Relaxed surfaces of LaNiInH2 (Amm2)

Miller indices refer to the conventional cell with roughly a = 4.7 Å, b = 12.8 Å, c = 7.4 Å. A slab's termination, or an adsorbate's site, needn't be the most stable one. Unless it was free, the lattice is the bulk crystal's, which may come from another functional.

A (100) slab (36 H, 18 In, 18 La and 18 Ni atoms), relaxed in r2SCAN with the first 30 atoms held:
90
Lattice="7.3676 0 0 0 12.7582 0 0 0 28.2988" pbc="T T F"
In 5.565 0 12.54
In 0.929 1.604 12.54
Ni 3.66 2.151 12.54
Ni 7.344 4.229 12.54
In 4.612 4.775 12.54
In 1.881 6.379 12.54
In 4.612 7.983 12.54
Ni 7.344 8.53 12.54
Ni 3.66 10.608 12.54
In 0.929 11.154 12.54
H 3.708 2.118 14.043
H 0.025 4.261 14.043
H 0.025 8.498 14.043
H 3.708 10.64 14.043
La 2.949 0 14.901
Ni 7.271 0 14.901
H 0.797 1.353 14.901
La 5.924 2.546 14.901
La 2.24 3.833 14.901
H 4.481 5.027 14.901
Ni 3.587 6.379 14.901
La 6.632 6.379 14.901
H 4.481 7.732 14.901
La 2.24 8.925 14.901
La 5.924 10.212 14.901
H 0.797 11.406 14.901
H 3.708 2.118 15.758
H 0.025 4.261 15.758
H 0.025 8.498 15.758
H 3.708 10.64 15.758
In 5.89 9.636 6.746
In 4.63 4.842 7.621
In 1.332 11.3 7.688
In 0.809 1.612 7.781
In 2.186 6.542 7.931
Ni 3.241 0.597 8.014
In 5.784 12.722 7.997
Ni 0.654 8.717 8.081
Ni 7.012 3.976 8.23
Ni 3.943 10.98 8.167
H 0.72 5.06 8.649
H 3.576 2.002 8.708
H 6.68 8.426 8.747
H 4.19 9.559 8.667
H 4.343 7.468 9.611
H 4.361 4.956 9.913
H 0.73 1.351 10.016
H 0.838 11.518 9.961
La 5.913 2.582 10.197
La 2.168 3.778 10.163
La 6.594 6.378 10.158
La 2.324 8.929 10.158
La 6.011 10.243 10.245
Ni 3.674 6.324 10.434
La 2.984 12.754 10.413
Ni 7.308 0.004 10.452
H 3.707 2.204 11.011
H 0.018 4.285 11.007
H 0.103 8.463 11.02
H 3.791 10.611 11.016
In 4.615 4.772 17.249
In 5.559 0.001 17.253
In 0.931 1.609 17.251
Ni 3.675 2.147 17.269
Ni 7.358 4.237 17.269
In 1.873 6.379 17.252
In 4.614 7.988 17.252
Ni 7.364 8.525 17.268
Ni 3.68 10.615 17.269
In 0.93 11.152 17.252
H 3.714 2.115 18.769
H 0.032 4.265 18.769
H 0.025 8.49 18.768
H 3.708 10.646 18.769
Ni 0.138 0 19.305
Ni 3.818 6.381 19.301
La 2.884 0.002 19.514
La 5.938 2.521 19.498
La 2.256 3.861 19.499
La 6.567 6.377 19.515
La 2.252 8.901 19.498
La 5.935 10.238 19.497
H 0.588 1.213 20.225
H 4.275 5.165 20.216
H 4.268 7.592 20.222
H 0.589 11.541 20.221
H 3.725 2.099 20.681
H 0.04 4.282 20.68
H 0.038 8.476 20.679
H 3.727 10.661 20.68
